Relaxed structures from a DFT study of gaseous VOF3; name: trifluorooxovanadium

They can include metastable forms and fragments. An ion may have rearranged or come apart. Learned potentials proposed many of the starting structures.

The neutral form of VOF3 (3 F, 1 O and 1 V atoms, singlet), relaxed in ωB97X-D3(BJ):
5
pbc="F F F"
V -0.003 -0.014 -0.015
O -0.225 -1.098 -1.079
F -1.522 0.68 0.381
F 0.699 -0.745 1.372
F 1.051 1.178 -0.659

The cation of VOF3 (3 F, 1 O and 1 V atoms, charge +1, doublet), relaxed in ωB97X-D3(BJ):
5
pbc="F F F"
V 0.009 0.028 0.035
O -0.623 -1.066 -1.13
F -1.287 0.867 0.606
F 0.796 -0.852 1.188
F 1.105 1.023 -0.699

The anion of VOF3 (3 F, 1 O and 1 V atoms, charge -1, doublet), relaxed in ωB97X-D3(BJ):
5
pbc="F F F"
V -0.03 -0.047 -0.132
O -0.221 -1.29 -1.102
F -1.574 0.739 0.458
F 0.704 -0.68 1.425
F 1.121 1.277 -0.65
